Relaxed structures: P63/mmc C(0001) on R-3m MgCN2(01-12)

12 cells of C(0001) on 4 of MgCN2(01-12), with [11-20] along [01-1-1]; the film is strained by +3.1% and +1.6% in the plane and +0.4% along its normal. The learned potential PET-MAD placed the film on the substrate, for up to three pairs of terminations. DFT then relaxed up to 6 Å on each side of the interface, with the rest of the substrate held and the rest of the film rigid, and the same atoms of each slab alone.

The interface (C124Mg28N56), relaxed in r2SCAN+rVV10:
208
Lattice="0 5.0642 0 -12.9714 0 0 0 0 43.2" pbc="T T F"
N -11.352 2.479 6.576
N -8.109 2.479 6.576
N -4.866 2.479 6.576
N -1.623 2.479 6.576
C -11.35 1.314 6.902
C -8.107 1.314 6.902
C -4.864 1.314 6.902
C -1.621 1.314 6.902
Mg -9.73 3.781 7.015
Mg -6.487 3.781 7.015
Mg -3.244 3.781 7.015
Mg -0.001 3.781 7.015
N -11.351 0.133 7.269
N -8.108 0.133 7.269
N -4.865 0.133 7.269
N -1.622 0.133 7.269
N -9.73 3.556 9.148
N -6.487 3.556 9.148
N -3.244 3.556 9.148
N -0.001 3.556 9.148
Mg -11.351 4.945 9.51
Mg -8.108 4.945 9.51
Mg -4.866 4.945 9.51
Mg -1.623 4.945 9.51
C -9.73 2.411 9.561
C -6.487 2.411 9.561
C -3.244 2.411 9.561
C -0.001 2.411 9.561
N -9.729 1.263 9.973
N -6.486 1.263 9.973
N -3.243 1.263 9.973
N -0.001 1.263 9.973
N -11.35 4.582 11.693
N -8.107 4.582 11.693
N -4.864 4.582 11.693
N -1.621 4.582 11.693
Mg -9.729 0.911 12.146
Mg -6.486 0.911 12.146
Mg -3.243 0.911 12.146
Mg 0 0.911 12.146
C -11.35 3.443 12.146
C -8.107 3.443 12.146
C -4.864 3.443 12.146
C -1.621 3.443 12.146
N -11.35 2.304 12.599
N -8.107 2.304 12.599
N -4.864 2.304 12.599
N -1.621 2.304 12.599
N -9.729 0.556 14.302
N -6.486 0.556 14.302
N -3.243 0.556 14.302
N 0 0.556 14.302
Mg -11.35 1.949 14.755
Mg -8.107 1.949 14.755
Mg -4.864 1.949 14.755
Mg -1.621 1.949 14.755
C -9.729 4.481 14.755
C -6.486 4.481 14.755
C -3.243 4.481 14.755
C 0 4.481 14.755
N -9.729 3.343 15.208
N -6.486 3.343 15.208
N -3.243 3.343 15.208
N 0 3.343 15.208
N -11.35 1.594 16.912
N -8.107 1.594 16.912
N -4.864 1.594 16.912
N -1.621 1.594 16.912
C -11.35 0.456 17.365
C -8.107 0.456 17.365
C -4.864 0.456 17.365
C -1.621 0.456 17.365
Mg -9.729 2.988 17.365
Mg -6.486 2.988 17.365
Mg -3.243 2.988 17.365
Mg 0 2.988 17.365
N -11.35 4.381 17.818
N -8.107 4.381 17.818
N -4.864 4.381 17.818
N -1.621 4.381 17.818
N -9.728 2.662 19.557
N -6.486 2.664 19.558
N -3.245 2.663 19.557
N -0.001 2.662 19.556
C -9.73 1.511 19.962
C -6.486 1.513 19.961
C -3.246 1.511 19.962
C 0 1.509 19.959
Mg -11.349 4.04 20.002
Mg -8.107 4.042 20.003
Mg -4.864 4.042 20.003
Mg -1.622 4.04 20.002
N -9.728 0.361 20.368
N -6.486 0.364 20.367
N -3.243 0.362 20.367
N 0 0.359 20.364
N -11.351 3.805 22.265
N -8.107 3.813 22.272
N -4.864 3.816 22.27
N -1.621 3.806 22.267
Mg -9.729 0.149 22.5
Mg 0 0.147 22.494
Mg -6.486 0.155 22.498
Mg -3.243 0.15 22.5
C -11.351 2.617 22.612
C -8.11 2.626 22.617
C -4.864 2.628 22.615
C -1.62 2.618 22.614
N -11.351 1.446 22.928
N -1.622 1.447 22.93
N -8.109 1.456 22.931
N -4.864 1.458 22.93
C -12.298 0.749 25.973
C -9.417 0.746 25.968
C -7.974 0.748 25.975
C -5.092 0.743 25.973
C -3.649 0.745 25.966
C -0.77 0.745 25.975
C -11.578 2.013 25.972
C -10.137 2.01 25.967
C -7.252 2.011 25.974
C -5.811 2.007 25.973
C -2.929 2.009 25.967
C -1.488 2.01 25.973
C -12.298 3.276 25.967
C -9.419 3.276 25.96
C -7.974 3.275 25.966
C -5.095 3.273 25.965
C -3.65 3.271 25.963
C -0.772 3.274 25.97
C -11.584 4.545 25.965
C -10.138 4.545 25.961
C -7.258 4.544 25.971
C -5.812 4.543 25.967
C -2.933 4.541 25.961
C -1.488 4.543 25.969
C -9.495 0.748 29.375
C -6.614 0.748 29.38
C -5.169 0.748 29.377
C -10.938 0.751 29.376
C -2.291 0.752 29.374
C -0.848 0.75 29.38
C -11.659 2.014 29.379
C -8.779 2.016 29.375
C -7.336 2.013 29.379
C -4.454 2.017 29.375
C -3.01 2.016 29.374
C -0.131 2.016 29.382
C -10.944 3.283 29.378
C -9.5 3.281 29.376
C -6.618 3.28 29.383
C -5.175 3.281 29.38
C -2.293 3.282 29.38
C -0.849 3.282 29.385
C -8.777 4.545 29.38
C -7.334 4.546 29.383
C -4.453 4.544 29.376
C -0.13 4.548 29.384
C -11.658 4.551 29.379
C -3.01 4.55 29.376
C -12.215 0.756 32.744
C -9.334 0.757 32.744
C -7.891 0.756 32.744
C -5.01 0.757 32.744
C -3.567 0.756 32.744
C -0.686 0.757 32.744
C -11.496 2.023 32.744
C -10.053 2.023 32.744
C -7.172 2.023 32.744
C -5.729 2.023 32.744
C -2.848 2.023 32.744
C -1.406 2.023 32.744
C -12.215 3.289 32.744
C -9.334 3.289 32.744
C -7.891 3.289 32.744
C -5.01 3.289 32.744
C -3.567 3.289 32.744
C -0.686 3.289 32.744
C -11.496 4.555 32.744
C -10.053 4.555 32.744
C -7.172 4.555 32.744
C -5.729 4.555 32.744
C -2.848 4.555 32.744
C -1.406 4.555 32.744
C -10.811 0.744 36.289
C -9.369 0.744 36.29
C -6.488 0.744 36.289
C -5.045 0.744 36.29
C -2.164 0.744 36.289
C -0.721 0.744 36.29
C -11.531 2.01 36.29
C -8.649 2.01 36.289
C -7.207 2.01 36.29
C -4.326 2.01 36.289
C -2.883 2.01 36.29
C -0.002 2.01 36.289
C -10.811 3.276 36.289
C -9.369 3.276 36.29
C -6.488 3.276 36.289
C -5.045 3.276 36.29
C -2.164 3.276 36.289
C -0.721 3.276 36.29
C -11.531 4.542 36.29
C -8.649 4.542 36.289
C -7.207 4.542 36.29
C -4.326 4.542 36.289
C -2.883 4.542 36.29
C -0.002 4.542 36.289

The strained slab of P63/mmc C(0001) alone (C96), relaxed in r2SCAN+rVV10:
96
Lattice="0 5.0642 0 -12.9714 0 0 0 0 24" pbc="T T F"
C -12.295 0.712 6.97
C -9.413 0.711 6.971
C -7.969 0.714 6.969
C -5.093 0.71 6.969
C -3.649 0.705 6.969
C -0.767 0.705 6.971
C -11.575 1.976 6.972
C -10.131 1.977 6.971
C -7.249 1.979 6.971
C -5.806 1.979 6.97
C -2.927 1.969 6.971
C -1.484 1.972 6.971
C -12.292 3.243 6.969
C -9.414 3.244 6.97
C -7.971 3.243 6.97
C -5.088 3.246 6.971
C -3.645 3.236 6.97
C -0.764 3.238 6.971
C -11.576 4.51 6.968
C -10.132 4.51 6.969
C -7.255 4.511 6.971
C -5.812 4.509 6.971
C -2.929 4.504 6.971
C -1.486 4.502 6.969
C -10.93 0.728 10.361
C -9.486 0.732 10.361
C -6.605 0.727 10.36
C -5.161 0.733 10.36
C -2.281 0.731 10.361
C -0.838 0.732 10.361
C -11.648 1.995 10.36
C -8.765 1.996 10.361
C -7.322 1.993 10.36
C -4.443 1.999 10.361
C -3 1.997 10.361
C -0.119 1.998 10.36
C -10.928 3.26 10.361
C -9.485 3.261 10.361
C -6.606 3.261 10.361
C -5.162 3.265 10.36
C -2.283 3.263 10.36
C -0.839 3.264 10.361
C -11.648 4.525 10.36
C -8.769 4.529 10.361
C -7.325 4.526 10.361
C -4.444 4.531 10.36
C -3.001 4.53 10.361
C -0.12 4.53 10.36
C -12.258 0.751 13.757
C -9.377 0.751 13.757
C -7.935 0.751 13.757
C -5.053 0.751 13.757
C -3.611 0.751 13.757
C -0.73 0.751 13.757
C -11.539 2.017 13.757
C -10.097 2.017 13.757
C -7.215 2.017 13.757
C -5.773 2.017 13.757
C -2.892 2.017 13.757
C -1.449 2.017 13.757
C -12.258 3.283 13.757
C -9.377 3.283 13.757
C -7.935 3.283 13.757
C -5.053 3.283 13.757
C -3.611 3.283 13.757
C -0.73 3.283 13.757
C -11.539 4.549 13.757
C -10.097 4.549 13.757
C -7.215 4.549 13.757
C -5.773 4.549 13.757
C -2.892 4.549 13.757
C -1.449 4.549 13.757
C -10.855 0.738 17.303
C -9.412 0.738 17.303
C -6.531 0.738 17.303
C -5.088 0.738 17.303
C -2.207 0.738 17.303
C -0.764 0.738 17.303
C -11.574 2.004 17.303
C -8.693 2.004 17.303
C -7.25 2.004 17.303
C -4.369 2.004 17.303
C -2.926 2.004 17.303
C -0.045 2.004 17.303
C -10.855 3.27 17.303
C -9.412 3.27 17.303
C -6.531 3.27 17.303
C -5.088 3.27 17.303
C -2.207 3.27 17.303
C -0.764 3.27 17.303
C -11.574 4.536 17.303
C -8.693 4.536 17.303
C -7.25 4.536 17.303
C -4.369 4.536 17.303
C -2.926 4.536 17.303
C -0.045 4.536 17.303
